Relaxed structures: Fd-3m LaRu2(100) on Cmcm Gd3NbO7(010)

2 cells of LaRu2(100) on 1 of Gd3NbO7(010), with [010] along [100]; the film is strained by −1.9% and −3.0% in the plane and +5.1% along its normal. The learned potential PET-MAD placed the film on the substrate, for up to three pairs of terminations. DFT then relaxed up to 6 Å on each side of the interface, with the rest of the substrate held and the rest of the film rigid, and the same atoms of each slab alone.

The interface (24 Gd, 14 La, 8 Nb, 56 O and 28 Ru atoms), relaxed in r2SCAN+rVV10:
130
Lattice="7.4295 0 0 0 7.5122 0 0 0 50.4" pbc="T T F"
O 7.335 5.635 7.283
Gd 1.547 5.61 8.543
Gd 5.756 5.65 8.611
O 3.644 5.625 9.311
O 1.539 0.115 9.542
O 5.791 0.143 9.641
O 1.534 3.604 9.561
O 5.805 3.636 9.598
O 7.403 5.635 10.19
Nb 7.361 0.064 10.736
Nb 7.415 3.691 10.725
Gd 3.456 7.41 10.815
Gd 3.731 3.886 10.859
O 7.427 1.883 11.5
O 3.72 1.876 11.91
O 1.428 4.003 12.131
O 1.549 7.329 12.1
O 5.974 3.968 12.152
O 3.734 5.658 12.168
O 6.204 7.237 12.247
Gd 1.722 1.889 13.205
Gd 5.713 1.872 13.204
Gd 5.481 5.612 13.587
Gd 1.943 5.657 13.559
O 0 1.878 14.579
O 0 5.634 14.647
O 2.255 0.239 14.708
O 5.174 0.239 14.708
O 2.255 3.517 14.708
O 5.174 3.517 14.708
O 3.715 5.634 15.315
Gd 0 0 16.012
Nb 3.715 0 16.012
Gd 0 3.756 16.012
Nb 3.715 3.756 16.012
O 3.715 1.878 16.71
O 2.255 3.995 17.317
O 5.174 3.995 17.317
O 2.255 7.274 17.317
O 5.174 7.274 17.317
O 0 1.878 17.378
O 0 5.634 17.446
Gd 1.99 1.878 18.457
Gd 5.439 1.878 18.457
Gd 1.725 5.634 18.839
Gd 5.705 5.634 18.839
O 3.715 1.878 19.85
O 3.715 5.634 19.918
O 1.46 0.239 19.979
O 5.97 0.239 19.979
O 1.46 3.517 19.979
O 5.97 3.517 19.979
O 0 5.634 20.586
Nb 0 0 21.284
Gd 3.715 0 21.284
Nb 0 3.756 21.284
Gd 3.715 3.756 21.284
O 0 1.878 21.981
O 3.715 1.878 22.649
O 1.46 3.995 22.588
O 5.97 3.995 22.588
O 1.46 7.274 22.588
O 5.97 7.274 22.588
O 3.715 5.634 22.717
Gd 5.683 1.893 23.652
Gd 1.777 1.893 23.758
Gd 5.433 5.61 24.112
Gd 1.996 5.623 24.169
O 7.406 1.865 25.034
O 5.23 0.225 25.148
O 5.22 3.506 25.249
O 2.218 0.211 25.289
O 7.424 5.645 25.345
O 2.175 3.562 25.403
O 3.752 5.613 25.801
Gd 7.271 0.146 26.404
Gd 7.274 3.611 26.365
Nb 3.782 0.023 26.504
Nb 3.734 3.811 26.722
O 3.667 1.879 27.026
O 5.419 7.259 27.655
O 0.234 1.901 27.824
O 5.401 4.001 27.828
O 2.667 7.066 28.015
O 2.611 4.002 28.274
Gd 2.221 1.588 28.982
Gd 6.011 2.354 29.374
La 4.53 6.242 29.555
O 4.251 1.265 29.964
La 1.309 4.831 30.454
Ru 0.667 1.897 31.608
Ru 6.06 4.081 31.751
Ru 1.992 7.355 31.799
Ru 3.909 5.426 31.885
La 3.729 2.206 32.199
La 6.731 6.825 32.612
Ru 0.494 3.631 33.392
Ru 2.189 5.268 33.709
Ru 4.124 7.345 33.809
Ru 6.147 1.874 33.856
La 1.49 0.864 34.678
La 5.152 4.593 34.718
Ru 4.166 1.844 35.644
Ru 0.471 5.657 35.64
Ru 2.461 3.629 35.657
Ru 6.114 7.419 35.701
La 7.018 2.727 36.746
La 3.303 6.483 36.746
Ru 2.392 1.796 37.717
Ru 4.223 3.681 37.729
Ru 6.107 5.552 37.717
Ru 0.509 7.437 37.729
La 5.159 0.858 38.8
La 1.444 4.614 38.8
Ru 0.564 1.735 39.789
Ru 6.03 3.742 39.782
Ru 4.279 5.491 39.789
Ru 2.315 7.498 39.782
La 3.304 2.737 40.732
La 7.018 6.493 40.732
Ru 6.203 1.904 41.776
Ru 0.424 3.59 41.785
Ru 2.488 5.66 41.776
Ru 4.139 7.346 41.785
La 1.458 0.865 43.346
Ru 4.203 1.856 43.325
Ru 2.414 3.662 43.324
La 5.173 4.621 43.346
Ru 0.488 5.612 43.325
Ru 6.129 7.418 43.324

The strained slab of Fd-3m LaRu2(100) alone (14 La and 28 Ru atoms), relaxed in r2SCAN+rVV10:
42
Lattice="7.4295 0 0 0 7.5122 0 0 0 25.92" pbc="T T F"
La 4.715 0.268 6.491
La 1.655 4.649 6.601
Ru 6.29 3.62 7.588
Ru 0.562 1.861 7.651
Ru 4.447 5.339 7.726
Ru 2.367 7.502 7.691
La 7.164 6.512 8.648
La 3.522 2.695 8.671
Ru 6.203 1.703 9.52
Ru 0.81 3.757 9.514
Ru 2.566 5.571 9.604
Ru 4.411 7.404 9.631
La 5.388 4.584 10.649
La 1.617 0.891 10.652
Ru 0.725 5.548 11.644
Ru 6.287 7.477 11.649
Ru 4.448 1.804 11.664
Ru 2.548 3.719 11.652
La 7.232 2.756 12.678
La 3.517 6.512 12.678
Ru 2.606 1.825 13.65
Ru 6.321 5.581 13.65
Ru 4.438 3.71 13.661
Ru 0.723 7.466 13.661
La 5.373 0.886 14.733
La 1.658 4.642 14.733
Ru 2.529 0.015 15.714
Ru 0.778 1.764 15.721
Ru 6.244 3.771 15.714
Ru 4.493 5.52 15.721
La 3.518 2.765 16.664
La 7.232 6.521 16.664
Ru 6.417 1.933 17.708
Ru 0.639 3.619 17.717
Ru 2.703 5.689 17.708
Ru 4.353 7.375 17.717
La 1.673 0.893 19.278
Ru 4.417 1.884 19.257
Ru 2.628 3.691 19.256
La 5.387 4.65 19.278
Ru 0.702 5.641 19.257
Ru 6.343 7.447 19.256

The interface (24 Gd, 14 La, 8 Nb, 56 O and 28 Ru atoms), relaxed in r2SCAN+rVV10:
130
Lattice="7.4295 0 0 0 7.5122 0 0 0 50.4" pbc="T T F"
O 7.335 5.635 7.171
Gd 1.547 5.61 8.431
Gd 5.756 5.65 8.499
O 3.644 5.625 9.199
O 1.539 0.115 9.43
O 1.534 3.604 9.449
O 5.791 0.143 9.529
O 5.805 3.636 9.486
O 7.403 5.635 10.078
Nb 7.361 0.064 10.624
Nb 7.415 3.691 10.613
Gd 3.731 3.886 10.747
Gd 3.456 7.41 10.703
O 7.427 1.883 11.388
O 3.72 1.876 11.798
O 1.428 4.003 12.019
O 5.974 3.968 12.041
O 1.549 7.329 11.988
O 3.734 5.658 12.056
O 6.204 7.237 12.135
Gd 1.722 1.889 13.093
Gd 5.713 1.872 13.092
Gd 1.943 5.657 13.447
Gd 5.481 5.612 13.475
O 0 1.878 14.467
O 0 5.634 14.535
O 2.255 0.239 14.596
O 5.174 0.239 14.596
O 2.255 3.517 14.596
O 5.174 3.517 14.596
O 3.715 5.634 15.203
Gd 0 0 15.9
Nb 3.715 0 15.9
Gd 0 3.756 15.9
Nb 3.715 3.756 15.9
O 3.715 1.878 16.598
O 2.255 3.995 17.205
O 5.174 3.995 17.205
O 2.255 7.274 17.205
O 5.174 7.274 17.205
O 0 1.878 17.266
O 0 5.634 17.334
Gd 1.99 1.878 18.345
Gd 5.439 1.878 18.345
Gd 1.725 5.634 18.727
Gd 5.705 5.634 18.727
O 3.715 1.878 19.739
O 3.715 5.634 19.806
O 1.46 0.239 19.867
O 5.97 0.239 19.867
O 1.46 3.517 19.867
O 5.97 3.517 19.867
O 0 5.634 20.474
Nb 0 0 21.172
Gd 3.715 0 21.172
Nb 0 3.756 21.172
Gd 3.715 3.756 21.172
O 0 1.878 21.869
O 3.715 1.878 22.538
O 1.46 3.995 22.476
O 5.97 3.995 22.476
O 1.46 7.274 22.476
O 5.97 7.274 22.476
O 3.715 5.634 22.605
Gd 1.775 1.917 23.631
Gd 5.672 1.909 23.574
Gd 5.437 5.586 24.015
Gd 2.008 5.613 24.052
O 7.418 1.864 24.92
O 5.244 0.199 25.056
O 2.226 0.23 25.178
O 5.214 3.526 25.173
O 2.181 3.573 25.237
O 0.005 5.635 25.217
O 3.763 5.632 25.728
Gd 7.263 0.121 26.268
Gd 7.428 3.603 26.274
Nb 3.754 0.043 26.382
Nb 3.746 3.858 26.673
O 3.638 1.907 26.924
O 5.431 7.488 27.618
O 0.185 1.844 27.662
O 5.479 3.89 27.763
O 2.71 7.085 27.893
O 2.127 3.949 27.99
Gd 2.139 1.637 28.766
Gd 5.78 1.952 29
Ru 3.906 4.046 29.285
La 4.556 6.444 29.57
O 3.942 1.108 30.036
La 0.941 4.728 30.14
Ru 0.476 7.433 30.624
Ru 7.419 2.033 31.575
Ru 5.68 3.702 31.571
Ru 3.686 4.901 31.92
La 3.265 2.089 32.106
Ru 2.245 6.814 32.1
La 6.464 6.422 32.757
Ru 0.237 3.412 33.592
Ru 5.776 1.641 33.795
Ru 1.755 5.174 33.843
Ru 3.915 7.232 33.88
La 1.133 0.694 34.792
La 4.761 4.244 34.79
Ru 3.902 1.488 35.842
Ru 2.029 3.414 35.827
Ru 0.187 5.244 35.842
Ru 5.744 7.171 35.827
La 6.688 2.438 36.847
La 2.973 6.194 36.847
Ru 2.062 1.508 37.818
Ru 3.894 3.393 37.829
Ru 5.777 5.264 37.818
Ru 0.179 7.149 37.829
La 4.821 0.586 38.854
La 1.107 4.342 38.854
Ru 0.296 1.399 39.828
Ru 4.011 5.155 39.828
Ru 5.758 3.401 39.885
Ru 2.043 7.157 39.885
La 2.96 2.467 40.923
La 6.675 6.223 40.923
Ru 5.884 1.571 41.797
Ru 0.131 3.289 41.795
Ru 2.17 5.327 41.797
Ru 3.846 7.045 41.795
La 1.109 0.577 43.114
La 4.824 4.333 43.114
Ru 4.136 1.278 43.365
Ru 0.421 5.034 43.365

The strained slab of Fd-3m LaRu2(100) alone (14 La and 28 Ru atoms), relaxed in r2SCAN+rVV10:
42
Lattice="7.4295 0 0 0 7.5122 0 0 0 26.88" pbc="T T F"
Ru 4.184 3.652 6.806
Ru 0.461 7.4 6.808
La 4.746 0.47 7.077
La 1.028 4.232 7.078
Ru 0.097 1.6 8.373
Ru 5.884 3.287 8.368
Ru 3.811 5.358 8.371
Ru 2.167 7.044 8.369
La 2.967 2.434 9.336
La 6.681 6.189 9.34
Ru 5.729 1.463 10.339
Ru 2.015 5.219 10.339
Ru 0.281 3.478 10.363
Ru 3.994 7.234 10.363
La 1.148 0.567 11.411
La 4.862 4.322 11.412
Ru 2.077 3.406 12.437
Ru 5.792 7.163 12.437
Ru 3.95 1.48 12.452
Ru 0.236 5.236 12.452
La 6.736 2.43 13.457
La 3.022 6.186 13.457
Ru 2.111 1.5 14.428
Ru 3.942 3.385 14.44
Ru 5.825 5.256 14.428
Ru 0.227 7.141 14.44
La 4.87 0.578 15.464
La 1.155 4.334 15.464
Ru 0.344 1.391 16.439
Ru 4.059 5.147 16.439
Ru 5.806 3.393 16.495
Ru 2.091 7.149 16.495
La 3.009 2.459 17.534
La 6.723 6.215 17.534
Ru 5.932 1.562 18.408
Ru 0.179 3.281 18.405
Ru 2.218 5.319 18.408
Ru 3.894 7.037 18.405
La 1.158 0.569 19.724
La 4.872 4.325 19.724
Ru 4.184 1.27 19.975
Ru 0.469 5.026 19.975

The interface (24 Gd, 14 La, 8 Nb, 56 O and 28 Ru atoms), relaxed in r2SCAN+rVV10:
130
Lattice="7.4295 0 0 0 7.5122 0 0 0 50.4" pbc="T T F"
O 7.335 5.635 6.96
Gd 1.547 5.61 8.22
Gd 5.756 5.65 8.288
O 3.644 5.625 8.989
O 1.539 0.115 9.219
O 1.534 3.604 9.239
O 5.791 0.143 9.318
O 5.805 3.636 9.275
O 7.403 5.635 9.867
Nb 7.361 0.064 10.414
Nb 7.415 3.691 10.402
Gd 3.731 3.886 10.536
Gd 3.456 7.41 10.492
O 7.427 1.883 11.178
O 3.72 1.876 11.587
O 1.428 4.003 11.808
O 5.974 3.968 11.83
O 3.734 5.658 11.845
O 1.549 7.329 11.777
O 6.204 7.237 11.924
Gd 1.722 1.889 12.882
Gd 5.713 1.872 12.882
Gd 1.943 5.657 13.237
Gd 5.481 5.612 13.265
O 0 1.878 14.257
O 0 5.634 14.324
O 2.255 0.239 14.386
O 5.174 0.239 14.386
O 2.255 3.517 14.386
O 5.174 3.517 14.386
O 3.715 5.634 14.992
Gd 0 0 15.69
Nb 3.715 0 15.69
Gd 0 3.756 15.69
Nb 3.715 3.756 15.69
O 3.715 1.878 16.388
O 2.255 3.995 16.994
O 5.174 3.995 16.994
O 2.255 7.274 16.994
O 5.174 7.274 16.994
O 0 1.878 17.056
O 0 5.634 17.123
Gd 1.99 1.878 18.134
Gd 5.439 1.878 18.134
Gd 1.725 5.634 18.517
Gd 5.705 5.634 18.517
O 3.715 1.878 19.528
O 3.715 5.634 19.595
O 1.46 0.239 19.657
O 5.97 0.239 19.657
O 1.46 3.517 19.657
O 5.97 3.517 19.657
O 0 5.634 20.264
Nb 0 0 20.961
Gd 3.715 0 20.961
Nb 0 3.756 20.961
Gd 3.715 3.756 20.961
O 0 1.878 21.659
O 3.715 1.878 22.327
O 1.46 3.995 22.266
O 5.97 3.995 22.266
O 1.46 7.274 22.266
O 5.97 7.274 22.266
O 3.715 5.634 22.395
Gd 1.749 1.831 23.436
Gd 5.706 1.879 23.365
Gd 1.98 5.624 23.835
Gd 5.457 5.647 23.776
O 5.248 0.249 24.895
O 7.419 1.886 24.857
O 2.34 3.477 24.861
O 5.316 3.551 24.885
O 2.208 0.176 24.964
O 7.425 5.63 25.112
O 3.749 5.616 25.392
Gd 7.17 0.109 26.22
Gd 7.222 3.649 26.222
Nb 3.78 3.746 26.152
Nb 3.743 7.451 26.258
O 3.752 1.853 26.669
O 5.219 6.939 27.373
O 5.292 3.965 27.509
O 2.446 4.106 27.485
O 0.058 1.866 27.729
O 2.491 7.236 27.721
Gd 2.233 1.97 28.384
La 3.942 5.518 29.107
Gd 5.996 2.439 29.422
O 3.843 2.95 29.705
Ru 0.109 4.548 30.686
Ru 3.763 1.09 30.935
Ru 6.067 6.526 30.88
Ru 2.237 3.255 30.951
La 1.146 0.063 31.299
Ru 7.375 2.849 32.401
Ru 3.945 6.554 32.351
Ru 5.944 1.014 32.456
Ru 2.204 4.975 32.566
La 3.126 2.047 33.506
La 6.45 5.39 33.487
Ru 0.198 0.813 34.425
Ru 1.883 6.65 34.435
Ru 5.815 2.687 34.706
Ru 3.762 4.721 34.71
La 1.079 3.716 35.545
La 4.801 7.45 35.504
Ru 2.041 0.929 36.569
Ru 3.924 2.8 36.557
Ru 5.755 4.685 36.569
Ru 0.209 6.556 36.557
La 6.692 1.856 37.597
La 2.977 5.612 37.597
Ru 3.901 0.919 38.541
Ru 0.186 4.675 38.541
Ru 2.032 2.808 38.559
Ru 5.747 6.564 38.559
La 4.838 3.729 39.538
La 1.123 7.485 39.538
Ru 5.751 0.9 40.632
Ru 0.221 2.816 40.624
Ru 2.036 4.656 40.632
Ru 3.936 6.572 40.624
La 2.982 1.853 41.531
La 6.696 5.609 41.531
Ru 0.232 0.87 42.476
Ru 5.712 2.858 42.489
Ru 3.947 4.626 42.476
Ru 1.998 6.614 42.489
La 1.106 3.721 43.515
La 4.821 7.477 43.515

The strained slab of Fd-3m LaRu2(100) alone (14 La and 28 Ru atoms), relaxed in r2SCAN+rVV10:
42
Lattice="7.4295 0 0 0 7.5122 0 0 0 25.92" pbc="T T F"
La 0.922 0.09 6.658
Ru 4.114 0.63 6.708
Ru 2.324 2.444 6.735
La 4.623 3.854 6.653
Ru 0.398 4.391 6.707
Ru 6.023 6.185 6.735
Ru 5.847 0.997 8.302
Ru 0.016 2.665 8.305
Ru 2.131 4.752 8.306
Ru 3.728 6.424 8.314
La 2.956 1.791 9.377
La 6.675 5.55 9.377
Ru 0.24 0.783 10.312
Ru 5.664 2.817 10.336
Ru 3.955 4.538 10.314
Ru 1.955 6.574 10.342
La 1.099 3.675 11.357
La 4.816 7.433 11.358
Ru 2.026 0.86 12.422
Ru 3.909 2.731 12.411
Ru 5.741 4.616 12.422
Ru 0.195 6.487 12.411
La 6.678 1.787 13.451
La 2.963 5.544 13.451
Ru 3.887 0.85 14.395
Ru 2.017 2.74 14.413
Ru 0.172 4.606 14.395
Ru 5.732 6.496 14.413
La 4.823 3.66 15.392
La 1.108 7.417 15.392
Ru 5.737 0.832 16.486
Ru 0.206 2.748 16.478
Ru 2.022 4.588 16.486
Ru 3.921 6.504 16.478
La 2.967 1.784 17.385
La 6.682 5.54 17.385
Ru 0.218 0.801 18.33
Ru 5.698 2.789 18.343
Ru 3.933 4.557 18.33
Ru 1.983 6.546 18.343
La 1.092 3.652 19.369
La 4.807 7.408 19.369
